Relaxed structures: F-43m GaP(110) on F-43m BAs(110)

3 cells of GaP(110) on 4 of BAs(110), with [1-1-2] along [1-10]; the film is strained by +1.6% and +1.6% in the plane and −0.7% along its normal. The learned potential PET-MAD placed the film on the substrate, for up to three pairs of terminations. DFT then relaxed up to 6 Å on each side of the interface, with the rest of the substrate held and the rest of the film rigid, and the same atoms of each slab alone.

The strained slab of F-43m GaP(110) alone (30 Ga and 30 P atoms), relaxed in r2SCAN+rVV10:
60
Lattice="6.7606 0 0 0 9.5609 0 0 0 30.72" pbc="T T F"
P 4.018 0.323 6.603
P 1.765 3.511 6.6
P 6.271 6.698 6.599
Ga 3.813 2.569 7.189
Ga 1.558 5.757 7.188
Ga 6.065 8.945 7.188
Ga 0.742 2.789 8.621
Ga 5.248 5.977 8.621
Ga 2.995 9.162 8.623
P 0.757 0.409 8.693
P 5.265 3.597 8.694
P 3.009 6.782 8.694
P 4.116 0.399 10.582
Ga 4.11 2.786 10.614
P 1.862 3.586 10.582
Ga 1.856 5.973 10.615
P 6.369 6.772 10.582
Ga 6.364 9.16 10.615
P 0.752 0.415 12.5
Ga 0.738 2.796 12.5
P 5.259 3.602 12.5
Ga 5.245 5.983 12.5
P 3.005 6.789 12.5
Ga 2.992 9.17 12.5
P 4.132 0.415 14.408
Ga 4.119 2.796 14.408
P 1.879 3.602 14.408
Ga 1.865 5.983 14.408
P 6.386 6.789 14.408
Ga 6.372 9.17 14.408
P 0.752 0.415 16.316
Ga 0.738 2.796 16.316
P 5.259 3.602 16.316
Ga 5.245 5.983 16.316
P 3.005 6.789 16.316
Ga 2.992 9.17 16.316
P 4.132 0.415 18.224
Ga 4.119 2.796 18.223
P 1.879 3.602 18.224
Ga 1.865 5.983 18.223
P 6.386 6.789 18.224
Ga 6.372 9.17 18.223
P 0.734 0.402 20.141
Ga 0.728 2.788 20.109
P 5.241 3.589 20.141
Ga 5.236 5.975 20.109
P 2.987 6.776 20.141
Ga 2.982 9.162 20.109
P 4.135 0.416 22.029
P 1.881 3.603 22.029
P 6.388 6.79 22.029
Ga 4.118 2.794 22.1
Ga 1.864 5.981 22.1
Ga 6.371 9.168 22.1
Ga 0.424 2.578 23.53
Ga 4.931 5.764 23.53
Ga 2.678 8.951 23.53
P 0.63 0.332 24.121
P 5.137 3.519 24.121
P 2.884 6.706 24.121
